Relaxed crystal structures

YPtGe (P63/mmc), relaxed in r2SCAN:
{"group": "P6_3/mmc", "cell": {"a": 4.36, "c": 14.496}, "sites": [["Y", "2a", 0, 0, 0], ["Y", "2b", 0, 0, 0.25], ["Ge", "4f", "1/3", "2/3", 0.1316], ["Pt", "4f", "1/3", "2/3", 0.6205]]}

ScPtGe (P63/mmc), relaxed in r2SCAN:
{"group": "P6_3/mmc", "cell": {"a": 4.305, "c": 12.937}, "sites": [["Sc", "2a", 0, 0, 0], ["Sc", "2b", 0, 0, 0.25], ["Ge", "4f", "1/3", "2/3", 0.1313], ["Pt", "4f", "1/3", "2/3", 0.6294]]}

YPtGe (P-6m2), relaxed in r2SCAN:
{"group": "P-6m2", "cell": {"a": 4.372, "c": 7.164}, "sites": [["Y", "1a", 0, 0, 0], ["Y", "1b", 0, 0, 0.5], ["Pt", "2h", "1/3", "2/3", 0.2376], ["Ge", "2i", "2/3", "1/3", 0.2672]]}

YPtGe (Cmc21), relaxed in r2SCAN:
{"group": "Cmc2_1", "cell": {"a": 7.213, "b": 8.644, "c": 7.593}, "sites": [["Y", "4a", 0, 0.147, 0.5], ["Y", "4a", 0, 0.6043, 0.4983], ["Ge", "8b", 0.2229, 0.126, 0.1689], ["Pt", "8b", 0.2172, 0.1254, 0.8375]]}

LaPtGe (Pnma), relaxed in r2SCAN:
{"group": "Pnma", "cell": {"a": 7.569, "b": 4.496, "c": 7.698}, "sites": [["La", "4c", -0.0074, 0.25, 0.7078], ["Pt", "4c", 0.2084, 0.25, 0.0848], ["Ge", "4c", 0.8092, 0.25, 0.0854]]}

YPtGe (Imm2), relaxed in PBEsol:
{"group": "Imm2", "cell": {"a": 4.349, "b": 7.035, "c": 7.46}, "sites": [["Y", "2a", 0, 0, 0.54], ["Y", "2b", 0, 0.5, 0.4663], ["Ge", "4d", 0, 0.204, 0.1643], ["Pt", "4d", 0, 0.2897, 0.8332]]}

YPdGe (Imm2), relaxed in r2SCAN:
{"group": "Imm2", "cell": {"a": 4.402, "b": 7.022, "c": 7.579}, "sites": [["Y", "2a", 0, 0, 0.54], ["Y", "2b", 0, 0.5, 0.4777], ["Ge", "4d", 0, 0.2092, 0.1727], ["Pd", "4d", 0, 0.2846, 0.8409]]}
